Relaxed point defects in TbCoC2 (Amm2)

Each is one defect in a periodic cell, named by the atoms that it adds and removes. Nearby atoms may have rearranged, and its site needn't be the most stable one. Unless it was free, the lattice is the bulk crystal's, which may come from another functional.

One C vacancy (C31Co16Tb16), relaxed in r2SCAN:
63
Lattice="-7.1918 0 5.9694 -7.1918 0 -5.9694 0 -8.9444 -5.9694" pbc="T T T"
Tb -7.195 -8.93 -11.924
Co -9.016 -8.942 -9.648
Tb -7.231 -6.692 -8.977
C -9.007 -8.253 -7.81
C -8.995 -5.158 -7.809
C -5.394 -5.169 -7.811
Co -8.986 -6.705 -6.658
Co -5.394 -6.644 -6.646
Tb -10.785 -8.93 -5.955
Tb -7.186 -8.943 -6.021
Tb -3.601 -8.943 -6.021
Tb -7.191 -4.467 -5.977
C -5.394 -7.416 -4.851
C -8.972 -7.395 -4.828
C -1.816 -7.395 -4.828
C -12.586 -6.035 -4.798
C -8.985 -6.017 -4.826
C -5.394 -6.037 -4.806
C -1.803 -6.017 -4.826
C -9.004 -2.921 -4.828
C -5.394 -2.9 -4.784
C -9.009 -1.541 -4.831
C -5.394 -1.518 -4.778
C -12.586 -7.418 -4.742
Co -8.964 -8.942 -3.678
Co -12.586 -4.47 -3.668
Co -8.995 -4.471 -3.676
Co -5.394 -4.485 -3.667
Co -1.793 -4.471 -3.676
Co -5.394 -0.018 -3.483
Tb -10.749 -6.692 -3.008
Tb -7.184 -6.717 -2.987
Tb -3.604 -6.717 -2.987
Tb -10.795 -2.231 -2.984
Tb -7.229 -2.244 -2.994
Tb -3.559 -2.244 -2.994
C -5.394 -0.796 -1.918
C -8.973 -8.253 -1.84
C -5.394 -8.256 -1.837
C -8.984 -5.158 -1.839
C -5.394 -5.163 -1.821
C -12.586 -3.781 -1.832
C -8.997 -3.783 -1.833
C -5.394 -3.785 -1.831
C -1.791 -3.783 -1.833
C -12.586 -0.688 -1.83
C -9.018 -0.684 -1.837
C -1.769 -0.684 -1.837
Co -8.993 -6.705 -0.689
Co -5.394 -6.709 -0.652
Co -12.586 -2.22 -0.652
Co -9.001 -2.234 -0.688
Co -5.394 -2.169 -0.742
Co -1.786 -2.234 -0.688
Tb -10.788 -4.467 -0.008
Tb -7.189 -4.465 0
Tb -3.598 -4.465 0
C -8.976 -2.921 1.141
C -5.394 -1.562 1.138
C -8.971 -1.541 1.139
C -5.394 -2.928 1.154
Co -5.394 -0.014 2.294
Tb -7.185 -2.231 2.985
